Relaxed crystal structures

CsBaI3 (Pnma), relaxed in r2SCAN:
{"group": "Pnma", "cell": {"a": 9.595, "b": 12.984, "c": 8.889}, "sites": [["Cs", "4c", 0.0844, 0.25, 0.9675], ["Ba", "4b", 0, 0, 0.5], ["I", "4c", 0.4643, 0.25, 0.1165], ["I", "8d", 0.3051, 0.0585, 0.6866]]}

Ba2P2S6 (P21/c), relaxed in r2SCAN:
{"group": "P2_1/n", "cell": {"a": 10.008, "b": 7.781, "c": 6.791, "beta": 91.26}, "sites": [["Ba", "4e", 0.2527, 0.4011, 0.9579], ["P", "4e", 0.0619, 0.3892, 0.4503], ["S", "4e", 0.2504, 0.4795, 0.4317], ["S", "4e", 0.9773, 0.3069, 0.1936], ["S", "4e", 0.0429, 0.2097, 0.6649]]}

BaInI3 (Pnma), relaxed in r2SCAN:
{"group": "Pnma", "cell": {"a": 9.251, "b": 5.096, "c": 18.958}, "sites": [["In", "4c", 0.0914, 0.25, 0.2238], ["Ba", "4c", 0.2522, 0.25, 0.9573], ["I", "4c", 0.0142, 0.25, 0.4011], ["I", "4c", 0.1864, 0.25, 0.7763], ["I", "4c", 0.3718, 0.25, 0.566]]}

CsBaH3 (Pnma), relaxed in r2SCAN:
{"group": "Pnma", "cell": {"a": 7.322, "b": 10.277, "c": 7.258}, "sites": [["Cs", "4c", 0.0317, 0.25, 0.9906], ["Ba", "4b", 0, 0, 0.5], ["H", "4c", 0.4722, 0.25, 0.0763], ["H", "8d", 0.2839, 0.0418, 0.7155]]}

TlBaI3 (Pnma), relaxed in r2SCAN:
{"group": "Pnma", "cell": {"a": 9.284, "b": 5.091, "c": 19.04}, "sites": [["Tl", "4c", 0.0965, 0.25, 0.2182], ["Ba", "4c", 0.2555, 0.25, 0.9569], ["I", "4c", 0.0125, 0.25, 0.4015], ["I", "4c", 0.1804, 0.25, 0.7782], ["I", "4c", 0.3724, 0.25, 0.5654]]}

TlBaI3 (Cmcm), relaxed in r2SCAN:
{"group": "Cmcm", "cell": {"a": 4.924, "b": 15.709, "c": 12.321}, "sites": [["Ba", "4a", 0, 0, 0], ["Tl", "4c", 0, 0.2472, 0.25], ["I", "4c", 0, 0.9037, 0.25], ["I", "8f", 0, 0.6443, 0.0671]]}

BaInI3 (Pnma), relaxed in r2SCAN:
{"group": "Pnma", "cell": {"a": 13.332, "b": 5.094, "c": 13.253}, "sites": [["Ba", "4c", 0.5149, 0.25, 0.1857], ["In", "4c", 0.1785, 0.25, 0.9746], ["I", "4c", 0.4523, 0.25, 0.6328], ["I", "4c", 0.1121, 0.25, 0.563], ["I", "4c", 0.2796, 0.25, 0.3054]]}

Ba2P2Se6 (P21/c), relaxed in r2SCAN:
{"group": "P2_1/n", "cell": {"a": 10.382, "b": 8.046, "c": 7.096, "beta": 90.95}, "sites": [["Ba", "4e", 0.2521, 0.4031, 0.9583], ["P", "4e", 0.0604, 0.3918, 0.4521], ["Se", "4e", 0.2563, 0.4862, 0.428], ["Se", "4e", 0.9729, 0.3009, 0.1886], ["Se", "4e", 0.0406, 0.2059, 0.6749]]}

BaInI3 (Pnma), relaxed in r2SCAN:
{"group": "Pnma", "cell": {"a": 9.231, "b": 4.943, "c": 19.045}, "sites": [["Ba", "4c", 0.1359, 0.25, 0.1945], ["In", "4c", 0.2987, 0.25, 0.9564], ["I", "4c", 0.0034, 0.25, 0.3765], ["I", "4c", 0.1588, 0.25, 0.7832], ["I", "4c", 0.3652, 0.25, 0.5647]]}

BaInI3 (P21/c), relaxed in r2SCAN:
{"group": "P2_1/c", "cell": {"a": 10.291, "b": 9.42, "c": 9.285, "beta": 97.08}, "sites": [["Ba", "4e", 0.0911, 0.0705, 0.2334], ["In", "4e", 0.455, 0.719, 0.4965], ["I", "4e", 0.1201, 0.6953, 0.0077], ["I", "4e", 0.2053, 0.1079, 0.8814], ["I", "4e", 0.4268, 0.0141, 0.2817]]}

BaInI3 (P63/m), relaxed in r2SCAN:
{"group": "P6_3/m", "cell": {"a": 9.134, "c": 5.553}, "sites": [["Ba", "2c", "1/3", "2/3", 0.25], ["In", "2a", 0, 0, 0.25], ["I", "6h", 0.3867, 0.0857, 0.25]]}
